Relaxed structures from a DFT study of Sn on Hf's site next to interstitial F in HfO2 (P21/c)

They can include metastable forms, forms that only their symmetry keeps from distorting, and reference structures, such as a clean host or a free molecule. Many lattices were held, and may come from another functional. Learned potentials proposed many of the starting structures, and made any amorphous part.

A supercell with the defect (1 F, 47 Hf, 96 O and 1 Sn atoms, charge -1), relaxed in r2SCAN:
145
Lattice="-4.2489 10.3633 -5.2169 4.2489 10.3633 5.2169 11.0918 -5.1816 -5.2374" pbc="T T T"
Sn 7.802 5.337 -8.894
O 6.296 6.41 -8.029
O 6.762 9.061 -7.753
O 6.659 3.818 -7.733
F 4.673 7.922 -7.367
O 8.472 0.866 -7.024
O 3.268 5.933 -6.969
O 8.545 6.063 -7.007
O 8.504 11.25 -7.04
Hf 5.073 4.974 -6.755
Hf 5.023 10.065 -6.803
Hf 7.294 7.553 -6.352
Hf 7.311 2.388 -6.324
Hf 2.258 7.595 -6.289
O 9.016 -1.743 -6.057
O 3.93 3.431 -6.049
O 9.042 3.461 -6.048
O -1.221 8.649 -6.024
O 9.021 8.646 -6.041
O 3.635 9.023 -5.686
O 10.796 -3.868 -5.407
O 5.732 1.257 -5.357
O 10.843 1.268 -5.35
O 5.72 6.444 -5.358
O 5.733 11.581 -5.368
O 0.655 6.464 -5.349
O 10.866 6.451 -5.344
O 0.632 11.617 -5.346
O 10.847 11.638 -5.35
O 6.212 3.944 -5.127
O 1.054 9.103 -5.092
O 6.189 9.069 -5.14
O 7.996 1.827 -4.419
O 2.977 6.88 -4.433
O 8.038 6.912 -4.436
O 2.954 12.044 -4.44
O -2.183 12.054 -4.436
O 8.036 12.087 -4.424
Hf 9.759 7.991 -4.157
Hf 4.654 13.152 -4.152
Hf 9.748 -2.391 -4.113
Hf 4.661 2.807 -4.144
Hf 9.762 2.812 -4.137
Hf -0.45 7.969 -4.132
Hf 4.639 8.04 -4.101
Hf -0.468 13.153 -4.136
Hf 9.757 13.175 -4.148
Hf 6.884 0.247 -3.748
Hf 11.97 0.206 -3.714
Hf 1.768 5.402 -3.707
Hf 6.863 5.414 -3.718
Hf 11.987 5.407 -3.705
Hf 1.778 10.557 -3.699
Hf 6.857 10.573 -3.731
Hf 11.978 10.582 -3.711
Hf 6.854 15.752 -3.703
O 8.693 -0.64 -3.628
O 3.473 4.297 -3.416
O 8.596 4.34 -3.435
O -1.592 9.469 -3.391
O 8.577 9.49 -3.439
O 3.475 14.658 -3.419
O 8.587 14.684 -3.431
O 3.415 9.416 -3.239
O 5.289 1.342 -2.737
O 10.431 1.354 -2.734
O 0.196 6.501 -2.726
O 5.299 6.521 -2.721
O 10.406 6.523 -2.742
O 0.216 11.682 -2.732
O 5.295 11.681 -2.739
O 10.404 11.688 -2.745
O 5.293 16.889 -2.744
O 5.826 -1.32 -2.508
O 0.677 3.85 -2.508
O 5.795 3.853 -2.507
O 10.901 3.859 -2.504
O 0.687 9.014 -2.479
O 5.794 9.04 -2.497
O 10.894 9.031 -2.52
O 0.684 14.204 -2.498
O 5.778 14.189 -2.516
O 7.633 0.913 -1.878
O 2.508 0.874 -1.816
O 12.708 6.045 -1.815
O 2.519 6.065 -1.815
O 7.613 6.061 -1.82
O 7.608 11.23 -1.832
O 2.519 11.265 -1.798
O 2.516 16.423 -1.813
Hf 4.225 -0.221 -1.525
Hf -0.901 4.951 -1.504
Hf 4.223 4.955 -1.521
Hf 9.33 4.968 -1.537
Hf -0.85 10.145 -1.494
Hf 4.219 10.145 -1.481
Hf 9.328 10.148 -1.547
Hf -0.894 15.329 -1.528
Hf 4.244 15.344 -1.536
Hf 1.299 2.369 -1.089
Hf 6.44 2.363 -1.11
Hf 11.542 2.359 -1.112
Hf 1.333 7.548 -1.073
Hf 6.436 7.551 -1.089
Hf 11.545 7.561 -1.103
Hf 6.445 12.732 -1.105
Hf 1.339 12.75 -1.088
Hf 1.33 17.918 -1.09
O 3.036 3.459 -0.8
O 8.15 3.467 -0.815
O 13.282 3.458 -0.818
O 8.15 8.649 -0.816
O 3.049 13.852 -0.799
O 3.029 8.662 -0.742
O 4.868 6.433 -0.112
O 9.968 6.434 -0.132
O 4.88 11.639 -0.109
O 0.247 3.934 0.098
O 5.358 3.915 0.109
O 10.468 3.914 0.1
O 0.253 9.112 0.132
O 5.362 9.105 0.124
O 10.467 9.108 0.089
O 0.244 14.302 0.113
O 5.37 14.301 0.1
O 0.25 19.513 0.131
O 2.078 6.895 0.811
O 7.188 6.894 0.793
O 12.266 6.902 0.795
O 2.081 12.092 0.812
O 7.196 12.074 0.786
O 2.07 17.256 0.801
Hf 3.782 7.991 1.109
Hf 8.912 7.99 1.077
Hf 3.796 13.186 1.085
Hf 6.009 5.389 1.516
Hf 6.015 10.585 1.525
O 2.631 4.314 1.796
O 2.608 9.5 1.818
O 7.729 9.48 1.805
O 2.606 14.679 1.81
O 4.45 6.508 2.499
O 4.442 11.696 2.478
O 4.92 9.03 2.734
Hf 3.35 10.17 3.709

A supercell with the defect (1 F, 95 Hf, 192 O and 1 Sn atoms, charge -1), relaxed in r2SCAN:
289
Lattice="11.9564 0 -10.4611 -14.476 -5.1816 -5.2033 -8.4978 10.3633 -10.4339" pbc="T T T"
Hf -10.123 5.387 -24.578
O -6.581 6.515 -23.603
O -11.2 3.839 -23.379
O -9.383 6.039 -22.675
O -4.271 6.041 -22.682
Hf -12.77 4.958 -22.398
Hf -7.655 4.964 -22.406
Hf -5.44 7.553 -21.969
O -8.833 3.454 -21.696
O -7.021 1.255 -21
O -7.015 6.437 -20.991
O -1.893 6.442 -21.008
O -11.634 3.929 -20.767
O -6.523 3.926 -20.776
O -1.409 9.115 -20.779
O -9.813 1.728 -20.068
O -4.707 1.718 -20.086
O -9.817 6.91 -20.059
O -4.703 6.909 -20.072
O 0.425 6.876 -20.094
Hf -13.208 2.81 -19.784
Hf -8.093 2.812 -19.796
Hf -2.992 2.807 -19.799
Hf -2.971 7.981 -19.803
Hf 2.136 7.972 -19.815
Hf -5.879 0.217 -19.361
Hf -5.883 5.398 -19.354
Hf -0.748 5.378 -19.359
Hf -16.11 5.395 -19.342
Hf -10.992 5.397 -19.348
O -14.383 4.322 -19.074
O -9.269 4.32 -19.079
O -4.164 4.313 -19.08
O 0.96 9.485 -19.091
O 0.898 4.246 -18.913
O -7.446 1.333 -18.401
O -2.329 1.33 -18.395
O -12.564 6.521 -18.377
O -7.45 6.516 -18.377
O -2.323 6.503 -18.397
O 2.773 6.507 -18.395
O -6.958 -1.333 -18.151
O -12.072 3.848 -18.159
O -6.962 3.849 -18.166
O -1.84 9.02 -18.168
O -17.183 3.847 -18.144
O -1.855 3.839 -18.149
O -10.267 0.854 -17.457
O -5.133 0.87 -17.476
O -0.013 0.876 -17.474
O -5.135 6.047 -17.463
O 5.086 6.045 -17.484
O -0.018 6.065 -17.453
O -15.368 6.044 -17.443
O -10.259 6.042 -17.443
Hf -8.528 -0.19 -17.176
Hf -3.414 -0.211 -17.192
Hf -18.755 4.959 -17.165
Hf -13.641 4.966 -17.177
Hf -8.536 4.951 -17.162
Hf -3.418 4.955 -17.181
Hf 1.695 4.964 -17.15
Hf -1.199 7.555 -16.752
Hf 3.92 7.554 -16.764
Hf -11.425 2.377 -16.737
Hf -6.336 2.37 -16.747
Hf -1.194 2.375 -16.744
Hf -11.419 7.574 -16.75
Hf -6.31 7.552 -16.743
O -4.586 -1.719 -16.464
O -9.705 3.433 -16.481
O -4.594 3.45 -16.463
O -14.814 3.455 -16.464
O -4.583 8.636 -16.478
O 0.526 8.64 -16.475
O 0.514 3.463 -16.419
O -2.759 -3.933 -15.778
O -13.007 1.257 -15.762
O -7.927 1.307 -15.828
O -2.757 1.252 -15.778
O 2.348 1.257 -15.776
O -12.998 6.445 -15.773
O -7.886 6.447 -15.769
O -2.765 6.434 -15.778
O 2.353 6.453 -15.767
O -2.268 -1.261 -15.556
O -12.504 3.929 -15.55
O -7.386 3.932 -15.56
O -2.275 9.108 -15.554
O -7.381 -1.214 -15.531
O -17.614 3.926 -15.534
O -2.281 3.919 -15.544
O 2.842 3.925 -15.55
O -7.385 9.112 -15.547
O -5.561 -3.46 -14.851
O -0.457 -3.454 -14.853
O -5.571 1.694 -14.875
O 4.659 1.727 -14.86
O -5.563 6.911 -14.856
O -10.726 7.006 -14.852
O -15.796 1.732 -14.834
O -10.707 1.723 -14.842
O -0.452 1.716 -14.844
O -15.799 6.913 -14.833
O -0.458 6.91 -14.848
Hf -8.959 -2.368 -14.56
Hf -3.825 -2.392 -14.581
Hf 1.271 -2.377 -14.583
Hf -19.189 2.803 -14.564
Hf -14.062 2.809 -14.56
Hf -3.86 2.796 -14.574
Hf 1.268 2.805 -14.564
Hf 6.382 2.812 -14.584
Hf -8.957 7.987 -14.567
Hf -3.848 7.985 -14.578
Hf -8.973 2.79 -14.531
Hf -11.841 5.431 -14.168
Hf -11.869 0.214 -14.115
Sn -6.673 0.155 -14.099
Hf -1.627 0.211 -14.139
Hf 3.486 0.215 -14.145
Hf -16.964 5.395 -14.12
Hf -6.756 5.39 -14.136
Hf -1.632 5.394 -14.139
Hf 3.487 5.403 -14.144
O -10.034 4.539 -14.047
O -10.132 -0.857 -13.853
O 0.102 -0.865 -13.867
O -5.003 4.323 -13.867
O 0.097 4.319 -13.857
O 5.209 4.323 -13.879
O -5.016 9.502 -13.862
O -4.968 -0.892 -13.837
O -20.356 4.318 -13.843
O -15.237 4.318 -13.848
O -3.194 -3.857 -13.164
O -8.178 1.223 -13.231
O -13.434 1.347 -13.158
O -3.188 1.329 -13.159
O 1.92 1.329 -13.161
O 7.029 1.337 -13.176
O -13.44 6.528 -13.153
O -8.3 6.536 -13.155
O -3.194 6.518 -13.165
O 1.907 6.518 -13.169
O -7.711 3.879 -12.958
O -12.947 -1.351 -12.932
O -7.811 -1.376 -12.932
O -2.687 -1.347 -12.938
O 2.413 -1.338 -12.949
O -18.049 3.846 -12.928
O -2.701 3.842 -12.939
O 2.41 3.845 -12.941
O -12.899 3.862 -12.93
O -7.818 9.037 -12.932
F -9.792 2.741 -12.568
O 9.343 0.875 -12.259
O -11.096 6.095 -12.297
O -5.997 -4.322 -12.238
O -11.204 0.754 -12.166
O -16.227 0.862 -12.224
O -5.935 0.872 -12.203
O -0.883 0.86 -12.237
O 4.23 0.865 -12.246
O -0.89 6.042 -12.239
O -5.979 6.061 -12.241
Hf -14.488 -0.198 -11.952
Hf -9.399 -0.212 -11.957
Hf 0.841 -0.219 -11.968
Hf 5.956 -0.213 -11.976
Hf -9.454 4.881 -12.008
Hf -4.28 4.962 -11.968
Hf 0.838 4.97 -11.966
Hf -4.241 -0.221 -11.935
Hf -14.495 4.961 -11.949
Hf -7.184 2.371 -11.553
Hf -7.168 -2.814 -11.517
Hf -2.055 -2.816 -11.525
Hf -17.404 2.372 -11.517
Hf -12.225 2.412 -11.489
Hf -2.055 2.379 -11.528
Hf 3.061 2.378 -11.53
Hf 8.172 2.38 -11.543
Hf -12.284 7.547 -11.529
Hf -7.189 7.534 -11.532
Hf -2.059 7.555 -11.528
O -10.542 -1.757 -11.251
O -0.331 -1.733 -11.256
O 4.781 -1.728 -11.267
O -0.332 3.454 -11.254
O 4.795 3.453 -11.259
O -5.441 -1.733 -11.242
O -15.694 3.456 -11.246
O -5.453 3.459 -11.244
O -10.568 8.644 -11.238
O -5.454 8.635 -11.25
O -10.843 3.838 -10.894
O -3.629 -3.926 -10.551
O -8.755 1.255 -10.557
O 1.488 1.255 -10.557
O 6.601 1.273 -10.566
O -8.747 6.398 -10.564
O -3.629 6.437 -10.551
O -8.74 -3.93 -10.543
O -13.827 1.284 -10.547
O -3.616 1.257 -10.539
O -8.252 -1.253 -10.325
O -3.126 -1.259 -10.321
O 1.977 -1.258 -10.338
O -13.363 -1.247 -10.319
O -13.43 3.929 -10.296
O -8.286 3.888 -10.345
O -3.136 3.924 -10.329
O 1.978 3.925 -10.333
O -8.254 9.096 -10.323
O -11.547 -3.455 -9.617
O -6.435 -3.453 -9.614
O -11.505 1.706 -9.63
O -6.439 1.732 -9.631
O -1.314 1.729 -9.628
O 3.794 1.732 -9.631
O -6.441 6.906 -9.625
Hf 0.407 -2.376 -9.354
Hf -4.717 2.809 -9.357
Hf 0.406 2.806 -9.356
Hf -14.933 -2.369 -9.342
Hf -9.819 -2.377 -9.346
Hf -4.713 -2.372 -9.349
Hf -9.839 2.862 -9.309
Hf -12.712 0.224 -8.914
Hf -7.614 0.229 -8.921
Hf -2.488 0.222 -8.909
Hf 2.624 0.212 -8.925
Hf 7.737 0.215 -8.932
Hf -7.619 5.392 -8.929
Hf -2.49 5.398 -8.919
O 4.349 -0.867 -8.657
O -16.112 -0.87 -8.621
O -10.996 -0.87 -8.631
O -5.886 -0.857 -8.64
O -0.764 -0.859 -8.648
O -5.891 4.317 -8.642
O -0.766 4.322 -8.646
O 6.161 1.319 -7.955
O -9.179 -3.846 -7.932
O -9.175 1.341 -7.923
O -4.064 1.34 -7.937
O 1.054 1.329 -7.948
O -4.065 6.516 -7.944
O -13.794 -1.331 -7.708
O -8.683 -1.333 -7.712
O -3.574 -1.324 -7.722
O 1.548 -1.335 -7.727
O -8.681 3.859 -7.704
O -3.576 3.851 -7.718
O -11.977 -4.317 -7.004
O -6.866 0.869 -7.014
O -1.749 0.868 -7.016
O 3.362 0.858 -7.027
Hf 5.089 -0.219 -6.757
Hf -10.25 -0.213 -6.737
Hf -5.145 -0.209 -6.742
Hf -0.02 -0.213 -6.748
Hf -5.147 4.967 -6.744
Hf -13.149 -2.804 -6.297
Hf -8.04 -2.806 -6.3
Hf -8.038 2.374 -6.296
Hf -2.923 2.383 -6.304
Hf 2.193 2.372 -6.313
O -1.189 -1.722 -6.051
O -11.425 -1.725 -6.019
O -6.317 -1.726 -6.031
O -6.316 3.456 -6.024
O -1.198 3.466 -6.033
O -9.61 -3.927 -5.32
O -4.495 1.264 -5.327
O 0.62 1.26 -5.334
O -9.116 -1.255 -5.1
O -4.014 -1.241 -5.114
O -4.005 3.925 -5.104
O -2.182 1.733 -4.41
Hf -5.572 -2.371 -4.13
Hf -3.357 0.22 -3.697
Hf 1.754 0.215 -3.698
O -6.745 -0.86 -3.413
O -1.625 -0.845 -3.424
O 0.188 1.341 -2.722
O -4.43 -1.328 -2.497
Hf -0.891 -0.219 -1.525
